Relaxed structures: BaMgAsH

Films of BaMgAsH were cut with (100) or (101) faces. Each has the bulk's composition, and bare surfaces. Indices refer to the conventional cell of the ordered crystal (P4/nmm). The in-plane lattice was held at the bulk's, and all atoms relaxed.

BaMgAsH (P4/nmm), relaxed in PBEsol (GPAW):
{"group": "P4/nmm", "origin": 2, "cell": {"a": 4.396, "c": 9.271}, "sites": [["As", "2c", 0.25, 0.25, 0.1676], ["Ba", "2c", 0.25, 0.25, 0.6557], ["H", "2b", 0.25, 0.75, 0.5], ["Mg", "2a", 0.25, 0.75, 0]]}

BaMgAsH (P4/nmm), relaxed in BEEF-vdW (VASP):
{"group": "P4/nmm", "origin": 2, "cell": {"a": 4.441, "c": 9.624}, "sites": [["As", "2c", 0.25, 0.25, 0.163], ["Ba", "2c", 0.25, 0.25, 0.656], ["H", "2b", 0.25, 0.75, 0.5], ["Mg", "2a", 0.25, 0.75, 0]]}

BaMgAsH (P4/nmm), relaxed in LDA (VASP):
{"group": "P4/nmm", "origin": 2, "cell": {"a": 4.356, "c": 9.078}, "sites": [["As", "2c", 0.25, 0.25, 0.1695], ["Ba", "2c", 0.25, 0.25, 0.6551], ["H", "2b", 0.25, 0.75, 0.5], ["Mg", "2a", 0.25, 0.75, 0]]}

The (100) surface of BaMgAsH (P4/nmm), 11.0 Å film, relaxed in HSE06 (VASP):
20
Lattice="4.4014 0 0 0 9.5195 0 0 0 21.784" pbc="T T F"
As 0 1.459 6.491
Mg 2.201 0.241 6.579
H 2.201 5.009 6.592
Ba 0 6.198 6.699
Ba 2.201 3.208 8.633
As 2.201 7.903 8.644
H 0 4.715 8.698
Mg 0 9.501 8.669
As 0 1.466 10.892
H 2.201 4.688 10.892
Ba 0 6.189 10.892
Mg 2.201 9.467 10.892
H 0 4.715 13.086
As 2.201 7.903 13.14
Mg 0 9.501 13.115
Ba 2.201 3.208 13.151
Ba 0 6.198 15.085
Mg 2.201 0.241 15.205
H 2.201 5.009 15.192
As 0 1.459 15.293

The (100) surface of BaMgAsH (P4/nmm), 11.0 Å film, relaxed in PBEsol (GPAW):
20
Lattice="4.3953 0 0 0 9.2725 0 0 0 21.784" pbc="T T F"
As 0 1.465 6.486
Mg 2.198 0.22 6.572
H 2.198 4.857 6.62
Ba 0 6.029 6.667
Ba 2.198 3.14 8.649
As 2.198 7.648 8.649
H 0 4.598 8.69
Mg 0 9.258 8.672
As 0 1.486 10.892
H 2.198 4.567 10.892
Ba 0 6.024 10.892
Mg 2.198 9.223 10.892
Ba 2.198 3.14 13.135
H 0 4.598 13.094
As 2.198 7.648 13.135
Mg 0 9.258 13.112
Ba 0 6.029 15.117
Mg 2.198 0.22 15.212
H 2.198 4.857 15.164
As 0 1.465 15.298

The (100) surface of BaMgAsH (P4/nmm), 11.0 Å film, relaxed in r2SCAN (VASP):
20
Lattice="4.4096 0 0 0 9.5234 0 0 0 21.784" pbc="T T F"
As 0 1.464 6.494
Mg 2.205 0.251 6.569
H 2.205 4.999 6.585
Ba 0 6.189 6.675
Ba 2.205 3.211 8.632
As 2.205 7.918 8.634
H 0 4.721 8.692
Mg 0 9.499 8.663
As 0 1.451 10.892
H 2.205 4.695 10.892
Ba 0 6.195 10.892
Mg 2.205 9.469 10.892
H 0 4.721 13.092
As 2.205 7.918 13.15
Mg 0 9.499 13.121
Ba 2.205 3.211 13.152
Ba 0 6.189 15.109
Mg 2.205 0.251 15.215
H 2.205 4.999 15.199
As 0 1.464 15.29

The (100) surface of BaMgAsH (P4/nmm), 11.0 Å film, relaxed in BEEF-vdW (VASP):
20
Lattice="4.4402 0 0 0 9.6261 0 0 0 21.784" pbc="T T F"
As 0 1.474 6.44
Mg 2.22 0.221 6.543
H 2.22 5.067 6.516
Ba 0 6.274 6.646
Ba 2.22 3.251 8.599
As 2.22 7.98 8.637
H 0 4.775 8.66
Mg 0 9.612 8.655
As 0 1.508 10.892
H 2.22 4.732 10.892
Ba 0 6.248 10.892
Mg 2.22 9.582 10.892
H 0 4.775 13.124
As 2.22 7.98 13.147
Mg 0 9.612 13.129
Ba 2.22 3.251 13.185
Ba 0 6.274 15.138
Mg 2.22 0.221 15.241
As 0 1.474 15.344
H 2.22 5.067 15.268

The (100) surface of BaMgAsH (P4/nmm), 11.0 Å film, relaxed in LDA (SIESTA):
20
Lattice="4.3782 0 0 0 9.0294 0 0 0 21.784" pbc="T T F"
As 0 1.505 6.514
Mg 2.189 0.235 6.56
H 2.189 4.679 6.626
Ba 0 5.812 6.676
As 2.189 7.419 8.639
Ba 2.189 3.063 8.688
H 0 4.474 8.722
Mg 0 9.022 8.668
As 0 1.47 10.892
H 2.189 4.472 10.892
Ba 0 5.881 10.892
Mg 2.189 8.971 10.892
Ba 2.189 3.063 13.096
H 0 4.474 13.061
As 2.189 7.419 13.145
Mg 0 9.022 13.116
Ba 0 5.812 15.108
Mg 2.189 0.235 15.224
H 2.189 4.679 15.158
As 0 1.505 15.27

The (101) surface of BaMgAsH (P4/nmm), 11.9 Å film, relaxed in HSE06 (VASP):
24
Lattice="10.4869 0 0 0 4.4014 0 0 0 24.2509" pbc="T T F"
As 7.883 0 6.529
Mg 9.003 2.201 7.055
H 3.956 0 7.2
Ba 5.426 2.201 7.656
Ba 1.818 0 8.66
Mg 8.421 0 9.079
H 3.142 2.201 9.118
As 9.894 2.201 9.692
As 6.12 0 10.517
Mg 7.551 2.201 11.099
H 2.318 0 11.16
Ba 3.709 2.201 11.783
Ba 10.477 0 12.468
H 1.38 2.201 13.091
Mg 6.635 0 13.151
As 8.066 2.201 13.734
As 4.292 0 14.559
H 0.557 0 15.133
Mg 5.764 2.201 15.172
Ba 1.881 2.201 15.591
Ba 8.759 0 16.595
H 10.23 2.201 17.05
Mg 5.183 0 17.196
As 6.303 2.201 17.722

The (101) surface of BaMgAsH (P4/nmm), 11.9 Å film, relaxed in PBEsol (GPAW):
24
Lattice="10.2615 0 0 0 4.3953 0 0 0 24.2509" pbc="T T F"
As 7.85 0 6.553
Mg 8.975 2.198 7.112
H 4.002 0 7.232
Ba 5.417 2.198 7.698
Ba 1.855 0 8.649
Mg 8.325 0 9.12
H 3.145 2.198 9.11
As 9.794 2.198 9.769
As 5.98 0 10.492
H 2.285 0 11.144
Mg 7.416 2.198 11.113
Ba 3.607 2.198 11.766
Ba 0.012 0 12.485
Mg 6.464 0 13.138
H 1.334 2.198 13.107
As 7.9 2.198 13.759
As 4.087 0 14.482
H 0.474 0 15.14
Mg 5.556 2.198 15.131
Ba 1.765 2.198 15.602
Ba 8.463 0 16.553
H 9.879 2.198 17.019
Mg 4.906 0 17.138
As 6.031 2.198 17.698

The (101) surface of BaMgAsH (P4/nmm), 11.9 Å film, relaxed in r2SCAN (VASP):
24
Lattice="10.4939 0 0 0 4.4096 0 0 0 24.2509" pbc="T T F"
As 7.923 0 6.535
Mg 9.03 2.205 7.06
H 3.97 0 7.178
Ba 5.443 2.205 7.644
Ba 1.818 0 8.639
Mg 8.441 0 9.086
H 3.148 2.205 9.102
As 9.899 2.205 9.7
As 6.139 0 10.514
H 2.318 0 11.148
Mg 7.557 2.205 11.101
Ba 3.705 2.205 11.772
Ba 10.49 0 12.479
Mg 6.638 0 13.15
H 1.383 2.205 13.103
As 8.056 2.205 13.737
As 4.297 0 14.55
H 0.553 0 15.149
Mg 5.754 2.205 15.165
Ba 1.883 2.205 15.612
Ba 8.752 0 16.607
H 10.225 2.205 17.073
Mg 5.165 0 17.191
As 6.272 2.205 17.716

The (101) surface of BaMgAsH (P4/nmm), 11.9 Å film, relaxed in BEEF-vdW (VASP):
24
Lattice="10.5997 0 0 0 4.4402 0 0 0 24.2509" pbc="T T F"
As 7.979 0 6.468
Mg 9.125 2.22 7.024
H 3.994 0 7.111
Ba 5.484 2.22 7.603
Ba 1.847 0 8.618
Mg 8.512 0 9.055
H 3.181 2.22 9.087
As 10.013 2.22 9.689
As 6.175 0 10.493
H 2.342 0 11.138
Mg 7.634 2.22 11.093
Ba 3.741 2.22 11.776
Ba 10.597 0 12.475
H 1.396 2.22 13.113
Mg 6.704 0 13.157
As 8.163 2.22 13.757
As 4.325 0 14.562
H 0.558 0 15.164
Mg 5.826 2.22 15.196
Ba 1.892 2.22 15.633
Ba 8.854 0 16.648
H 10.344 2.22 17.139
Mg 5.214 0 17.227
As 6.36 2.22 17.783

The (101) surface of BaMgAsH (P4/nmm), 11.9 Å film, relaxed in LDA (VASP):
24
Lattice="10.0681 0 0 0 4.356 0 0 0 24.2509" pbc="T T F"
As 7.757 0 6.63
Mg 8.873 2.178 7.174
H 3.982 0 7.292
Ba 5.364 2.178 7.748
Ba 1.854 0 8.681
H 3.119 2.178 9.133
Mg 8.208 0 9.172
As 9.655 2.178 9.82
As 5.87 0 10.5
H 2.25 0 11.149
Mg 7.288 2.178 11.128
Ba 3.529 2.178 11.756
Ba 0.022 0 12.495
Mg 6.331 0 13.122
H 1.301 2.178 13.102
As 7.749 2.178 13.751
As 3.965 0 14.43
H 0.432 0 15.118
Mg 5.411 2.178 15.078
Ba 1.698 2.178 15.57
Ba 8.255 0 16.503
H 9.637 2.178 16.959
Mg 4.746 0 17.077
As 5.862 2.178 17.621
